Relaxed structures: F-43m CdSe(110) on Ia-3 Y2O3(110)

6 cells of CdSe(110) on 2 of Y2O3(110), with [1-1-1] along [001]; the film is strained by +0.0% and +0.0% in the plane and +0.0% along its normal. The learned potential PET-MAD placed the film on the substrate, for up to three pairs of terminations. DFT then relaxed up to 6 Å on each side of the interface, with the rest of the substrate held and the rest of the film rigid, and the same atoms of each slab alone.

The interface (66 Cd, 120 O, 66 Se and 80 Y atoms), relaxed in r2SCAN+rVV10:
332
Lattice="6.1113 8.6428 0 -12.2227 8.6428 0 0 0 56" pbc="T T F"
O 0.858 4.26 7.39
O -2.197 12.902 7.39
O -8.394 10.981 7.453
O 0.773 10.981 7.453
O -2.515 5.924 7.608
Y -7.908 8.86 7.579
Y 1.259 8.86 7.579
O -5.571 14.566 7.608
O -6.718 6.985 7.651
O 2.449 6.985 7.651
Y 1.542 2.227 7.758
Y -4.557 6.529 7.785
Y 4.61 6.529 7.785
Y -1.514 10.87 7.758
Y -1.24 4.171 7.932
Y -4.295 12.814 7.932
O -0.659 1.963 7.96
O -9.955 8.663 7.997
O -0.788 8.663 7.997
O -3.715 10.606 7.96
Y -7.443 5.346 9.099
Y 1.724 5.346 9.099
O -3.915 7.834 9.334
O 5.252 7.834 9.334
O -5.128 5.229 9.376
Y -1.715 7.266 9.409
O -6.97 9.462 9.398
O 2.197 9.462 9.398
O -8.183 13.872 9.376
Y -4.771 15.909 9.409
Y -7.813 11.641 9.489
Y 1.353 11.641 9.489
O -2.564 3.384 9.631
O -0.466 5.402 9.632
O -5.62 12.027 9.631
O -3.521 14.044 9.632
Y -1.69 1.26 9.736
O 2.087 3.109 9.675
Y -4.746 9.903 9.736
O -0.969 11.751 9.675
O -9.899 8.544 11.046
O -0.732 8.544 11.046
O -7.11 6.441 11.12
O 2.057 6.441 11.12
Y -4.788 6.633 11.166
Y 4.379 6.633 11.166
O -0.462 2.312 11.312
O -3.517 10.955 11.312
Y -1.515 4.332 11.384
O -2.58 6.342 11.447
Y -7.643 8.645 11.399
Y 1.524 8.645 11.399
Y -4.57 12.975 11.384
O -5.636 14.985 11.447
Y -10.487 10.668 11.616
Y -1.32 10.668 11.616
O -8.169 10.855 11.616
O 0.998 10.855 11.616
O -5.371 8.72 11.708
O 3.796 8.72 11.708
Y -10.496 7.422 13.006
Y -1.329 7.422 13.006
O -2.583 3.242 13.085
O -5.117 5.587 13.093
O -5.638 11.884 13.085
O -8.173 14.229 13.093
Y -1.329 1.361 13.249
O -0.473 5.26 13.166
Y -7.441 5.683 13.249
Y 1.726 5.683 13.249
Y -4.385 10.004 13.249
O -3.529 13.903 13.166
O 2.061 3.468 13.331
O -0.994 12.111 13.331
O -8.306 7.841 13.404
O 0.861 7.841 13.404
O -11.361 9.449 13.413
O -2.194 9.449 13.413
Y -4.782 3.381 13.492
Y -7.838 12.024 13.492
O -5.25 8.638 14.801
O 3.917 8.638 14.801
Y -1.726 4.462 14.877
O -2.329 6.713 14.882
Y -4.782 13.105 14.877
O -5.385 15.356 14.882
O -8.44 10.482 15.039
O 0.727 10.482 15.039
Y 1.528 2.161 15.12
Y -4.583 6.482 15.12
Y 4.583 6.482 15.12
Y -1.528 10.803 15.12
O -0.727 2.482 15.201
O -3.782 11.125 15.201
O -3.917 4.326 15.439
O -6.838 6.251 15.358
O 2.329 6.251 15.358
Y -7.441 8.502 15.363
Y 1.726 8.502 15.363
O -6.973 12.969 15.439
Y -1.329 0.94 16.748
Y -4.385 9.583 16.748
O 2.194 3.515 16.827
O -0.862 5.123 16.836
O -0.862 12.158 16.827
O -3.917 13.766 16.836
O -11.228 9.496 16.909
O -2.061 9.496 16.909
Y -1.726 7.282 16.991
Y -7.838 11.603 16.991
Y 1.329 11.603 16.991
Y -4.782 15.924 16.991
O -4.05 7.377 17.147
O 5.117 7.377 17.147
O -8.694 7.704 17.074
O 0.473 7.704 17.074
Y -7.838 5.542 17.234
Y 1.329 5.542 17.234
O -6.584 9.722 17.155
O 2.583 9.722 17.155
O -3.782 4.231 18.543
O -6.838 12.874 18.543
O -0.994 2.119 18.625
Y 1.329 2.301 18.619
O -4.05 10.761 18.625
Y -1.726 10.944 18.619
O -6.584 6.624 18.781
O 2.583 6.624 18.781
Y -1.528 4.321 18.862
Y -7.639 8.643 18.862
Y 1.528 8.643 18.862
O -8.694 10.661 18.944
O 0.473 10.661 18.944
Y -4.583 12.964 18.862
Y -4.385 6.342 19.106
O -2.061 6.524 19.1
Y -7.441 14.984 19.106
O -5.117 15.167 19.1
O 0.727 4.412 19.182
O -2.329 13.055 19.182
Y -4.359 3.096 20.494
O -8.697 7.535 20.543
Y -7.444 11.769 20.491
O 0.457 7.551 20.565
O -6.571 9.583 20.604
O 2.596 9.574 20.646
O -11.211 9.865 20.569
O -2.092 9.919 20.591
Y -1.324 1.367 20.717
Y -7.446 5.661 20.719
Y 1.752 5.673 20.732
O -4.064 7.794 20.832
O 5.146 7.795 20.785
Y -4.402 10.031 20.761
O -8.304 13.797 20.843
O -2.16 3.56 20.879
O -5.249 5.112 20.897
Y -1.743 7.731 20.941
O -5.238 12.187 20.973
Y -4.781 16.32 20.959
O 0.993 4.265 22.34
Y -7.793 8.738 22.31
O -8.484 10.954 22.277
O 0.671 11.014 22.294
O -2.276 12.986 22.319
Y 1.324 8.766 22.361
O -2.33 6.23 22.529
Y -4.603 6.45 22.626
Y 4.562 6.545 22.638
O -6.828 6.753 22.643
Y -10.695 10.742 22.604
Y -1.544 10.831 22.65
O -5.358 14.803 22.598
O 2.323 6.795 22.691
O -0.707 1.982 22.79
Y -1.287 4.255 22.864
O -3.824 10.575 22.948
O -9.981 8.601 22.968
O -0.89 8.669 22.972
Y -4.418 12.823 23.039
O -8.16 13.522 23.87
O -6.735 9.563 24.005
O -2.692 3.37 24.18
Y 1.831 5.186 24.174
O 5.337 8.022 24.184
O 2.259 9.489 24.17
Y -1.314 13.856 24.172
O -3.944 7.755 24.349
Y -7.853 11.487 24.312
O -5.16 5.176 24.45
Y -1.714 7.293 24.354
Y 1.293 11.584 24.37
Y -4.842 15.96 24.374
Y -1.837 1.311 24.505
O -0.293 5.715 24.484
O -0.957 11.753 24.521
Y -4.795 9.793 24.699
O -10.088 11.439 24.677
O -3.431 14.191 24.712
O -5.618 11.941 24.88
Cd -4.718 6.535 26.154
Se -7.153 7.561 26.561
Se -0.831 3.063 26.828
Cd -6.219 12.911 26.769
Cd 1.767 2.708 26.879
Se 3.33 4.841 26.909
Se -2.74 8.887 26.866
Cd -2.939 14.375 26.985
Se 1.432 10.546 27.139
Se -5.339 15.307 27.162
Cd -0.298 8.757 27.618
Cd 3.818 9.978 28.012
Se -3.955 5.636 28.695
Cd -1.49 4.704 28.838
Se -5.9 11.122 28.795
Se -1.995 12.694 28.846
Cd -7.357 8.847 28.853
Se -9.87 9.81 28.989
Cd -3.353 10.405 28.958
Cd 0.597 12.203 29.009
Cd 2.769 5.936 29.147
Se 0.222 6.725 29.122
Cd -5.351 16.442 29.489
Se 4.242 8.108 29.611
Cd -6.395 12.459 31.043
Se -0.892 3.328 31.1
Cd -4.381 6.821 31.09
Se -6.93 7.569 31.143
Se 1.047 10.56 31.116
Cd -2.312 14.02 31.132
Cd 1.657 2.516 31.16
Cd -0.352 8.286 31.211
Se -2.888 9.018 31.169
Se -8.928 13.214 31.31
Se -4.874 14.642 31.308
Cd 3.576 9.933 31.421
Cd -1.362 4.691 33.338
Se -3.909 5.412 33.338
Cd 2.712 6.132 33.338
Se 0.165 6.852 33.338
Se 4.24 8.293 33.338
Cd -7.474 9.013 33.338
Se -10.02 9.733 33.338
Cd -3.4 10.453 33.338
Se -5.946 11.174 33.338
Cd 0.675 11.894 33.338
Se -1.872 12.614 33.338
Cd -5.437 16.215 33.338
Cd 1.693 2.531 35.5
Se -0.853 3.251 35.5
Se 3.221 4.691 35.5
Cd -4.418 6.852 35.5
Se -6.965 7.572 35.5
Cd -0.344 8.293 35.5
Se -2.89 9.013 35.5
Cd 3.73 9.733 35.5
Se 1.184 10.453 35.5
Cd -6.455 12.614 35.5
Cd -2.381 14.054 35.5
Se -4.928 14.775 35.5
Cd -1.362 4.691 37.661
Se -3.909 5.412 37.661
Cd 2.712 6.132 37.661
Se 0.165 6.852 37.661
Se 4.24 8.293 37.661
Cd -7.474 9.013 37.661
Se -10.02 9.733 37.661
Cd -3.4 10.453 37.661
Se -5.946 11.174 37.661
Cd 0.675 11.894 37.661
Se -1.872 12.614 37.661
Cd -5.437 16.215 37.661
Cd 1.693 2.531 39.823
Se -0.853 3.251 39.823
Se 3.221 4.691 39.823
Cd -4.418 6.852 39.823
Se -6.965 7.572 39.823
Cd -0.344 8.293 39.823
Se -2.89 9.013 39.823
Cd 3.73 9.733 39.823
Se 1.184 10.453 39.823
Cd -6.455 12.614 39.823
Cd -2.381 14.054 39.823
Se -4.928 14.775 39.823
Cd -1.362 4.691 41.984
Se -3.909 5.412 41.984
Cd 2.712 6.132 41.984
Se 0.165 6.852 41.984
Se 4.24 8.293 41.984
Cd -7.474 9.013 41.984
Se -10.02 9.733 41.984
Cd -3.4 10.453 41.984
Se -5.946 11.174 41.984
Cd 0.675 11.894 41.984
Se -1.872 12.614 41.984
Cd -5.437 16.215 41.984
Cd 1.689 2.572 44.091
Cd -4.422 6.894 44.091
Cd -0.348 8.334 44.091
Cd 3.726 9.775 44.091
Cd -6.459 12.656 44.091
Cd -2.385 14.096 44.091
Se -0.858 3.296 44.175
Se 3.216 4.737 44.175
Se -6.969 7.617 44.175
Se -2.895 9.058 44.175
Se 1.179 10.498 44.175
Se -4.932 14.82 44.175
Se -3.894 5.428 46.243
Se 0.181 6.869 46.243
Se 4.255 8.309 46.243
Se -10.005 9.75 46.243
Se -5.931 11.19 46.243
Se -1.856 12.63 46.243
Cd -1.348 4.709 46.415
Cd 2.726 6.15 46.415
Cd -7.459 9.031 46.415
Cd -3.385 10.471 46.415
Cd 0.689 11.912 46.415
Cd -5.422 16.233 46.415
Cd 1.555 2.987 47.905
Cd -4.557 7.309 47.905
Cd -0.482 8.749 47.905
Cd 3.592 10.19 47.905
Cd -6.594 13.071 47.905
Cd -2.52 14.511 47.905
Se -0.888 3.413 48.638
Se 3.186 4.853 48.638
Se -7 7.734 48.638
Se -2.926 9.174 48.638
Se 1.149 10.615 48.638
Se -4.963 14.936 48.638

The strained slab of F-43m CdSe(110) alone (66 Cd and 66 Se atoms), relaxed in r2SCAN+rVV10:
132
Lattice="6.1113 8.6428 0 -12.2227 8.6428 0 0 0 35.84" pbc="T T F"
Se -0.915 3.387 6.944
Se 3.159 4.827 6.945
Se -7.025 7.71 6.944
Se -2.952 9.149 6.945
Se 1.123 10.589 6.944
Se -4.988 14.911 6.945
Cd 1.525 2.965 7.675
Cd -4.586 7.287 7.675
Cd -0.512 8.727 7.676
Cd 3.563 10.167 7.674
Cd -6.623 13.049 7.676
Cd -2.548 14.49 7.676
Cd -1.373 4.692 9.167
Cd 2.701 6.132 9.167
Cd -7.484 9.013 9.167
Cd -3.411 10.453 9.168
Cd 0.664 11.894 9.167
Cd -5.447 16.216 9.167
Se -3.921 5.412 9.337
Se 0.153 6.853 9.338
Se 4.228 8.293 9.337
Se -10.032 9.734 9.337
Se -5.958 11.174 9.338
Se -1.884 12.614 9.338
Se -0.873 3.279 11.401
Se 3.202 4.719 11.4
Se -6.984 7.6 11.401
Se -2.91 9.04 11.401
Se 1.165 10.481 11.4
Se -4.947 14.803 11.4
Cd 1.676 2.555 11.492
Cd -4.435 6.876 11.492
Cd -0.361 8.317 11.492
Cd 3.714 9.758 11.492
Cd -6.472 12.638 11.492
Cd -2.398 14.079 11.492
Cd -1.367 4.674 13.597
Se -3.914 5.394 13.597
Cd 2.707 6.115 13.597
Se 0.16 6.835 13.597
Se 4.235 8.275 13.597
Cd -7.479 8.995 13.597
Se -10.025 9.716 13.597
Cd -3.404 10.436 13.597
Se -5.951 11.156 13.597
Cd 0.67 11.876 13.597
Se -1.877 12.597 13.597
Cd -5.441 16.198 13.597
Cd 1.688 2.513 15.758
Se -0.858 3.234 15.758
Se 3.216 4.674 15.758
Cd -4.423 6.835 15.758
Se -6.969 7.555 15.758
Cd -0.349 8.275 15.758
Se -2.895 8.995 15.758
Cd 3.725 9.716 15.758
Se 1.179 10.436 15.758
Cd -6.46 12.597 15.758
Cd -2.386 14.037 15.758
Se -4.932 14.757 15.758
Cd -1.367 4.674 17.92
Se -3.914 5.394 17.92
Cd 2.707 6.115 17.92
Se 0.16 6.835 17.92
Se 4.235 8.275 17.92
Cd -7.479 8.995 17.92
Se -10.025 9.716 17.92
Cd -3.404 10.436 17.92
Se -5.951 11.156 17.92
Cd 0.67 11.876 17.92
Se -1.877 12.597 17.92
Cd -5.441 16.198 17.92
Cd 1.688 2.513 20.081
Se -0.858 3.234 20.081
Se 3.216 4.674 20.081
Cd -4.423 6.835 20.081
Se -6.969 7.555 20.081
Cd -0.349 8.275 20.081
Se -2.895 8.995 20.081
Cd 3.725 9.716 20.081
Se 1.179 10.436 20.081
Cd -6.46 12.597 20.081
Cd -2.386 14.037 20.081
Se -4.932 14.757 20.081
Cd -1.367 4.674 22.243
Se -3.914 5.394 22.243
Cd 2.707 6.115 22.243
Se 0.16 6.835 22.243
Se 4.235 8.275 22.243
Cd -7.479 8.995 22.243
Se -10.025 9.716 22.243
Cd -3.404 10.436 22.243
Se -5.951 11.156 22.243
Cd 0.67 11.876 22.243
Se -1.877 12.597 22.243
Cd -5.441 16.198 22.243
Cd 1.684 2.555 24.349
Cd -4.427 6.877 24.349
Cd -0.353 8.317 24.349
Cd 3.721 9.757 24.349
Cd -6.464 12.638 24.349
Cd -2.39 14.079 24.349
Se -0.863 3.279 24.434
Se 3.211 4.719 24.434
Se -6.974 7.6 24.434
Se -2.9 9.041 24.434
Se 1.174 10.481 24.434
Se -4.937 14.802 24.434
Se -3.898 5.411 26.501
Se 0.176 6.851 26.501
Se 4.25 8.292 26.501
Se -10.01 9.732 26.501
Se -5.935 11.173 26.501
Se -1.861 12.613 26.501
Cd -1.353 4.692 26.674
Cd 2.722 6.132 26.674
Cd -7.464 9.013 26.674
Cd -3.39 10.454 26.674
Cd 0.684 11.894 26.674
Cd -5.427 16.216 26.674
Cd 1.55 2.97 28.163
Cd -4.562 7.292 28.163
Cd -0.487 8.732 28.163
Cd 3.587 10.172 28.163
Cd -6.599 13.053 28.163
Cd -2.525 14.494 28.163
Se -0.893 3.395 28.896
Se 3.181 4.836 28.896
Se -7.005 7.717 28.896
Se -2.93 9.157 28.896
Se 1.144 10.598 28.896
Se -4.968 14.919 28.896

The interface (66 Cd, 120 O, 66 Se and 80 Y atoms), relaxed in r2SCAN+rVV10:
332
Lattice="6.1113 8.6428 0 -12.2227 8.6428 0 0 0 56" pbc="T T F"
O -5.24 5.138 7.544
Y 1.737 5.123 7.504
O -3.744 8.007 7.47
O 5.423 8.007 7.47
O -7.068 9.467 7.457
O 2.099 9.467 7.457
O -8.296 13.781 7.544
Y -1.319 13.765 7.504
O -0.431 5.522 7.667
Y -1.753 7.263 7.718
Y -7.842 11.571 7.705
Y 1.325 11.571 7.705
O -3.487 14.165 7.667
Y -4.809 15.906 7.718
O 2.05 3.072 7.79
O -1.006 11.714 7.79
O -2.675 3.271 7.852
Y -4.915 9.826 7.878
Y 4.252 9.826 7.878
O -5.731 11.913 7.852
Y -4.772 6.605 9.082
Y 4.395 6.605 9.082
O -9.924 8.548 9.082
O -0.757 8.548 9.082
O -7.128 6.404 9.213
O 2.039 6.404 9.213
Y -1.496 4.283 9.333
Y -4.552 12.926 9.333
O -0.489 2.272 9.367
Y -7.665 8.625 9.4
Y 1.502 8.625 9.4
O -3.545 10.914 9.367
O -2.563 6.33 9.489
O -5.618 14.972 9.489
O -5.429 8.737 9.736
O 3.738 8.737 9.736
Y -10.536 10.656 9.685
Y -1.369 10.656 9.685
O -8.204 10.816 9.728
O 0.963 10.816 9.728
O -2.573 3.25 11.147
O -5.1 5.609 11.126
Y -1.328 7.403 11.099
O -5.628 11.893 11.147
O -8.156 14.252 11.126
Y -4.384 16.046 11.099
O -0.473 5.261 11.23
O -3.529 13.904 11.23
Y -1.347 1.367 11.31
Y -7.439 5.679 11.329
Y 1.728 5.679 11.329
Y -4.403 10.01 11.31
O 2.052 3.471 11.396
O -1.004 12.114 11.396
O -8.332 7.836 11.472
O 0.835 7.836 11.472
O -11.372 9.431 11.485
O -2.205 9.431 11.485
Y -4.769 3.394 11.55
Y -7.825 12.037 11.55
Y -1.726 4.462 12.936
O -2.329 6.713 12.941
O -5.25 8.638 12.859
O 3.917 8.638 12.859
Y -4.782 13.105 12.936
O -5.385 15.356 12.941
O -8.44 10.482 13.097
O 0.727 10.482 13.097
Y 1.528 2.161 13.179
Y -4.583 6.482 13.179
Y 4.583 6.482 13.179
Y -1.528 10.803 13.179
O -0.727 2.482 13.26
O -3.782 11.125 13.26
O -6.838 6.251 13.417
O 2.329 6.251 13.417
Y -7.441 8.502 13.422
Y 1.726 8.502 13.422
O -3.917 4.326 13.498
O -6.973 12.969 13.498
Y -1.329 0.94 14.807
Y -4.385 9.583 14.807
O 2.194 3.515 14.886
O -0.862 5.123 14.895
O -0.862 12.158 14.886
O -3.917 13.766 14.895
Y -1.726 7.282 15.05
O -11.228 9.496 14.967
O -2.061 9.496 14.967
Y -7.838 11.603 15.05
Y 1.329 11.603 15.05
Y -4.782 15.924 15.05
O -8.694 7.704 15.133
O 0.473 7.704 15.133
O -4.05 7.377 15.205
O 5.117 7.377 15.205
O -6.584 9.722 15.214
O 2.583 9.722 15.214
Y -7.838 5.542 15.293
Y 1.329 5.542 15.293
O -3.782 4.231 16.602
O -6.838 12.874 16.602
O -0.994 2.119 16.683
Y 1.329 2.301 16.678
O -4.05 10.761 16.683
Y -1.726 10.944 16.678
O -6.584 6.624 16.84
O 2.583 6.624 16.84
Y -1.528 4.321 16.921
Y -7.639 8.643 16.921
Y 1.528 8.643 16.921
Y -4.583 12.964 16.921
O -8.694 10.661 17.003
O 0.473 10.661 17.003
O 0.727 4.412 17.241
Y -4.385 6.342 17.164
O -2.061 6.524 17.159
O -2.329 13.055 17.241
Y -7.441 14.984 17.164
O -5.117 15.167 17.159
Y -4.385 3.101 18.549
Y -7.441 11.743 18.549
O -8.694 7.563 18.629
O 0.473 7.563 18.629
O -11.228 9.908 18.637
O -2.061 9.908 18.637
O -6.584 9.582 18.71
O 2.583 9.582 18.71
Y -1.329 1.361 18.792
Y -7.441 5.683 18.792
Y 1.726 5.683 18.792
Y -4.385 10.004 18.792
O -2.194 3.52 18.948
O -4.05 7.79 18.875
O 5.117 7.79 18.875
O -5.25 12.163 18.948
O -5.25 5.128 18.956
Y -10.893 7.703 19.036
Y -1.726 7.703 19.036
O -8.306 13.77 18.956
O -2.196 12.959 20.341
O 0.871 4.338 20.375
Y -7.824 8.799 20.436
Y 1.303 8.786 20.403
O -8.422 11.047 20.435
O 0.711 11.052 20.424
O -2.324 6.148 20.588
Y -4.579 6.476 20.634
O -5.38 14.807 20.594
O -6.829 6.82 20.71
Y -10.686 10.804 20.653
Y -1.523 10.784 20.672
Y -7.63 15.132 20.675
O 2.324 6.808 20.785
O -0.725 1.919 20.871
Y -1.314 4.168 20.883
O -0.884 8.626 20.93
O -3.777 10.589 20.913
Y -4.36 12.84 20.871
O -10.021 8.651 20.977
Y -7.407 5.314 22.297
Y 1.748 5.267 22.349
O 2.16 9.477 22.323
O -5.128 5.175 22.394
O -3.949 7.846 22.354
O 5.28 7.803 22.421
O -6.899 9.51 22.382
Y 1.342 11.631 22.533
O -8.178 13.874 22.503
O 2.103 3.082 22.646
O -2.579 3.385 22.601
Y -1.766 7.266 22.588
Y -7.822 11.64 22.59
Y -4.742 15.955 22.602
O -0.45 5.416 22.733
O -1.003 11.707 22.738
O -5.561 12.059 22.684
O -3.516 14.041 22.702
Y -1.702 1.211 22.823
Y -4.737 9.889 22.83
O -0.74 8.775 23.755
O -0.354 2.402 24.032
O -7.051 6.644 23.95
O -9.856 8.642 24.008
Y -4.814 6.7 24.053
Y 4.426 6.699 24.174
Y 1.509 8.639 24.228
Y -1.488 4.311 24.262
O -2.753 6.065 24.338
Y -4.528 13.008 24.286
O 2.062 6.371 24.397
Y -7.62 8.707 24.375
O 3.641 8.661 24.545
Y -10.471 10.611 24.481
O -5.618 14.907 24.497
Y -1.247 10.63 24.583
O 1.078 10.834 24.647
O -8.29 10.858 24.561
O -3.477 11.039 24.586
O -5.28 8.794 24.664
Cd -4.797 10.221 26.343
Cd 1.432 6.311 26.547
Se -0.495 12.937 26.636
Se -0.207 0.189 26.687
Se -6.255 12.657 26.676
Cd -5.237 15.127 26.799
Se -0.036 4.165 26.862
Se -0.036 8.559 26.912
Cd 1.243 10.937 26.878
Se -6.794 8.617 27.227
Cd -5.535 6.453 27.605
Cd 1.061 2.008 27.91
Se -3.361 10.547 28.706
Se 2.983 6.328 28.757
Cd 4.349 8.582 28.806
Cd -1.712 4.309 28.921
Se -3.291 6.407 28.923
Se 2.876 10.797 28.909
Cd -1.939 12.76 28.86
Cd -7.568 12.883 28.894
Se -3.482 14.939 28.877
Cd -1.656 8.559 28.969
Cd -8.149 8.419 29.403
Se -9.21 10.831 29.457
Cd 1.477 6.385 30.971
Cd -4.715 10.614 30.998
Se -0.313 12.808 31.013
Se -0.227 4.326 31.109
Cd -4.786 6.247 31.131
Se -0.151 8.489 31.135
Se 5.825 8.524 31.061
Cd 1.307 10.702 31.077
Cd -4.841 15 31.134
Se -6.247 8.45 31.222
Se -6.252 12.781 31.169
Cd 1.113 2.091 31.326
Cd -1.744 4.182 33.266
Se -3.272 6.343 33.266
Se 2.839 6.343 33.266
Cd -7.856 8.503 33.266
Cd -1.744 8.503 33.266
Cd 4.367 8.503 33.266
Se -9.383 10.664 33.266
Se -3.272 10.664 33.266
Se 2.839 10.664 33.266
Cd -7.856 12.825 33.266
Cd -1.744 12.825 33.266
Se -3.272 14.985 33.266
Cd 1.311 2.021 35.427
Se -0.216 4.182 35.427
Cd -4.8 6.343 35.427
Cd 1.311 6.343 35.427
Se -6.328 8.503 35.427
Se -0.216 8.503 35.427
Se 5.895 8.503 35.427
Cd -4.8 10.664 35.427
Cd 1.311 10.664 35.427
Se -6.328 12.825 35.427
Se -0.216 12.825 35.427
Cd -4.8 14.985 35.427
Cd -1.744 4.182 37.588
Se -3.272 6.343 37.588
Se 2.839 6.343 37.588
Cd -7.856 8.503 37.588
Cd -1.744 8.503 37.588
Cd 4.367 8.503 37.588
Se -9.383 10.664 37.588
Se -3.272 10.664 37.588
Se 2.839 10.664 37.588
Cd -7.856 12.825 37.588
Cd -1.744 12.825 37.588
Se -3.272 14.985 37.588
Cd 1.311 2.021 39.75
Se -0.216 4.182 39.75
Cd -4.8 6.343 39.75
Cd 1.311 6.343 39.75
Se -6.328 8.503 39.75
Se -0.216 8.503 39.75
Se 5.895 8.503 39.75
Cd -4.8 10.664 39.75
Cd 1.311 10.664 39.75
Se -6.328 12.825 39.75
Se -0.216 12.825 39.75
Cd -4.8 14.985 39.75
Cd -1.744 4.182 41.911
Se -3.272 6.343 41.911
Se 2.839 6.343 41.911
Cd -7.856 8.503 41.911
Cd -1.744 8.503 41.911
Cd 4.367 8.503 41.911
Se -9.383 10.664 41.911
Se -3.272 10.664 41.911
Se 2.839 10.664 41.911
Cd -7.856 12.825 41.911
Cd -1.744 12.825 41.911
Se -3.272 14.985 41.911
Cd 1.271 2.011 44.018
Cd -4.841 6.332 44.018
Cd 1.271 6.332 44.018
Cd -4.841 10.654 44.018
Cd 1.271 10.654 44.018
Cd -4.841 14.975 44.018
Se -0.261 4.171 44.102
Se -6.372 8.492 44.102
Se -0.261 8.492 44.102
Se 5.851 8.492 44.102
Se -6.372 12.814 44.102
Se -0.261 12.814 44.102
Se -3.283 6.322 46.17
Se 2.829 6.322 46.17
Se -9.394 10.644 46.17
Se -3.283 10.644 46.17
Se 2.829 10.644 46.17
Se -3.283 14.965 46.17
Cd -1.756 4.162 46.342
Cd -7.868 8.483 46.342
Cd -1.756 8.483 46.342
Cd 4.355 8.483 46.342
Cd -7.868 12.805 46.342
Cd -1.756 12.805 46.342
Cd 0.834 2 47.832
Cd -5.277 6.321 47.832
Cd 0.834 6.321 47.832
Cd -5.277 10.642 47.832
Cd 0.834 10.642 47.832
Cd -5.277 14.964 47.832
Se -0.381 4.161 48.565
Se -6.492 8.483 48.565
Se -0.381 8.483 48.565
Se 5.731 8.483 48.565
Se -6.492 12.804 48.565
Se -0.381 12.804 48.565
